Relaxed structures: R3m GeTe(11-20) on P21/m ZrS3(001)

3 cells of GeTe(11-20) on 4 of ZrS3(001), with [1-102] along [010]; the film is strained by +0.5% and −4.3% in the plane and +1.3% along its normal. The learned potential PET-MAD placed the film on the substrate, for up to three pairs of terminations. DFT then relaxed up to 6 Å on each side of the interface, with the rest of the substrate held and the rest of the film rigid, and the same atoms of each slab alone.

The interface (33 Ge, 72 S, 33 Te and 24 Zr atoms), relaxed in r2SCAN+rVV10:
162
Lattice="7.2734 0 0 0 10.2858 0 0 0 61.44" pbc="T T F"
S 0.903 1.978 6.618
S 4.54 1.978 6.618
S 0.91 5.057 6.611
S 4.546 5.057 6.611
S 0.903 7.121 6.618
S 4.54 7.121 6.618
S 0.91 10.2 6.611
S 4.546 10.2 6.611
Zr 2.726 0.947 8.187
Zr 6.362 0.947 8.187
Zr 2.726 6.089 8.187
Zr 6.362 6.089 8.187
S 2.728 3.518 9.1
S 6.364 3.518 9.1
S 2.728 8.661 9.1
S 6.364 8.661 9.1
S 0.908 0.942 10.051
S 4.545 0.942 10.051
S 0.908 6.085 10.051
S 4.545 6.085 10.051
Zr 0.909 3.515 10.962
Zr 4.546 3.515 10.962
Zr 0.909 8.658 10.962
Zr 4.546 8.658 10.962
S 2.728 2.474 12.522
S 6.364 2.474 12.522
S 2.728 4.537 12.542
S 6.364 4.537 12.542
S 2.728 7.617 12.522
S 6.364 7.617 12.522
S 2.728 9.68 12.542
S 6.364 9.68 12.542
S 0.909 1.086 15.562
S 4.546 1.086 15.562
S 0.909 3.149 15.582
S 4.546 3.149 15.582
S 0.909 6.229 15.562
S 4.546 6.229 15.562
S 0.909 8.292 15.582
S 4.546 8.292 15.582
Zr 2.728 2.108 17.142
Zr 6.364 2.108 17.142
Zr 2.728 7.251 17.142
Zr 6.364 7.251 17.142
S 2.728 4.681 18.039
S 6.364 4.681 18.039
S 2.728 9.824 18.039
S 6.364 9.824 18.039
S 0.909 2.108 19.012
S 4.546 2.108 19.012
S 0.909 7.251 19.012
S 4.546 7.251 19.012
Zr 0.909 4.681 19.909
Zr 4.546 4.681 19.909
Zr 0.909 9.823 19.909
Zr 4.546 9.823 19.909
S 2.728 0.56 21.488
S 6.364 0.56 21.488
S 2.728 3.64 21.468
S 6.364 3.64 21.468
S 2.728 5.703 21.488
S 6.364 5.703 21.488
S 2.728 8.783 21.468
S 6.364 8.783 21.468
S 0.909 2.251 24.508
S 4.546 2.251 24.508
S 0.909 4.315 24.528
S 4.546 4.315 24.528
S 0.909 7.394 24.508
S 4.546 7.394 24.508
S 0.909 9.458 24.528
S 4.546 9.458 24.528
Zr 2.728 3.274 26.088
Zr 6.364 3.274 26.088
Zr 2.728 8.417 26.088
Zr 6.364 8.417 26.088
S 2.729 0.696 26.979
S 6.369 0.71 26.98
S 2.724 5.844 26.988
S 6.359 5.848 26.988
S 0.906 3.275 27.959
S 4.549 3.273 27.958
S 0.911 8.417 27.96
S 4.543 8.412 27.96
Zr 4.551 0.698 28.846
Zr 0.915 0.707 28.854
Zr 0.9 5.848 28.858
Zr 4.541 5.84 28.861
S 2.753 1.78 30.352
S 2.707 4.827 30.442
S 6.357 4.778 30.412
S 2.728 6.898 30.418
S 6.366 9.907 30.35
S 6.37 1.687 30.495
S 6.357 6.848 30.463
S 2.722 10.001 30.485
Te 1.777 1.952 33.736
Te 4.247 5.396 33.728
Te 6.657 8.813 33.752
Ge 4.471 0.082 33.899
Ge 6.873 3.504 33.92
Ge 2.044 6.925 33.905
Ge 0.729 0.202 35.615
Ge 3.157 3.635 35.593
Ge 5.591 7.056 35.614
Te 3.01 8.794 35.742
Te 5.423 1.927 35.767
Te 0.587 5.359 35.77
Te 4.252 5.428 37.95
Te 1.83 2.003 37.956
Te 6.679 8.862 37.962
Ge 4.534 0.223 38.057
Ge 6.962 3.654 38.052
Ge 2.113 7.08 38.051
Ge 0.86 0.391 40.026
Te 5.451 1.997 40.029
Ge 3.284 3.82 40.026
Te 0.602 5.425 40.029
Ge 5.709 7.248 40.026
Te 3.027 8.854 40.029
Ge 4.496 0.391 42.142
Te 1.814 1.997 42.144
Ge 6.921 3.82 42.142
Te 4.239 5.425 42.144
Ge 2.072 7.248 42.142
Te 6.663 8.854 42.144
Ge 0.86 0.391 44.257
Te 5.451 1.997 44.26
Ge 3.284 3.82 44.257
Te 0.602 5.425 44.26
Ge 5.709 7.248 44.257
Te 3.027 8.854 44.26
Ge 4.496 0.391 46.373
Te 1.814 1.997 46.376
Ge 6.921 3.82 46.373
Te 4.239 5.425 46.376
Ge 2.072 7.248 46.373
Te 6.663 8.854 46.376
Ge 0.86 0.391 48.489
Te 5.451 1.997 48.491
Ge 3.284 3.82 48.489
Te 0.602 5.425 48.491
Ge 5.709 7.248 48.489
Te 3.027 8.854 48.491
Ge 4.511 0.235 50.463
Ge 6.935 3.664 50.463
Ge 2.086 7.093 50.463
Te 1.821 2.012 50.552
Te 4.246 5.441 50.552
Te 6.67 8.869 50.552
Te 5.419 1.972 52.731
Te 0.57 5.401 52.731
Te 2.995 8.829 52.731
Ge 0.72 0.259 52.953
Ge 3.145 3.688 52.953
Ge 5.569 7.116 52.953
Ge 4.423 0.139 54.574
Ge 6.847 3.567 54.574
Ge 1.998 6.996 54.574
Te 1.783 2.005 54.85
Te 4.208 5.433 54.85
Te 6.632 8.862 54.85

The strained slab of R3m GeTe(11-20) alone (33 Ge and 33 Te atoms), relaxed in r2SCAN+rVV10:
66
Lattice="7.2734 0 0 0 10.2858 0 0 0 34.56" pbc="T T F"
Te 1.75 1.965 6.709
Te 4.174 5.395 6.709
Te 6.6 8.822 6.706
Ge 4.413 0.081 6.97
Ge 6.837 3.509 6.972
Ge 1.988 6.939 6.97
Ge 0.689 0.209 8.591
Ge 3.114 3.639 8.591
Ge 5.539 7.069 8.591
Te 5.388 1.933 8.81
Te 0.54 5.363 8.81
Te 2.965 8.791 8.809
Te 1.801 1.98 10.969
Te 4.225 5.408 10.969
Te 6.65 8.837 10.97
Ge 4.509 0.198 11.085
Ge 6.934 3.627 11.085
Ge 2.085 7.056 11.085
Ge 0.837 0.364 13.048
Ge 3.262 3.793 13.048
Ge 5.686 7.221 13.048
Te 5.429 1.97 13.051
Te 0.58 5.398 13.051
Te 3.004 8.827 13.051
Ge 4.474 0.364 15.164
Te 1.792 1.97 15.166
Ge 6.899 3.793 15.164
Te 4.217 5.398 15.166
Ge 2.05 7.221 15.164
Te 6.641 8.827 15.166
Ge 0.837 0.364 17.279
Te 5.429 1.97 17.282
Ge 3.262 3.793 17.279
Te 0.58 5.398 17.282
Ge 5.686 7.221 17.279
Te 3.004 8.827 17.282
Ge 4.474 0.364 19.395
Te 1.792 1.97 19.398
Ge 6.899 3.793 19.395
Te 4.217 5.398 19.398
Ge 2.05 7.221 19.395
Te 6.641 8.827 19.398
Ge 0.837 0.364 21.511
Te 5.429 1.97 21.513
Ge 3.262 3.793 21.511
Te 0.58 5.398 21.513
Ge 5.686 7.221 21.511
Te 3.004 8.827 21.513
Ge 4.489 0.208 23.485
Ge 6.913 3.637 23.485
Ge 2.064 7.066 23.485
Te 1.799 1.985 23.574
Te 4.223 5.414 23.574
Te 6.648 8.842 23.574
Te 5.397 1.945 25.754
Te 0.548 5.374 25.754
Te 2.973 8.803 25.754
Ge 0.698 0.232 25.975
Ge 3.123 3.661 25.975
Ge 5.547 7.089 25.975
Ge 4.401 0.112 27.596
Ge 6.825 3.54 27.596
Ge 1.976 6.969 27.596
Te 1.761 1.978 27.872
Te 4.185 5.406 27.872
Te 6.61 8.835 27.872
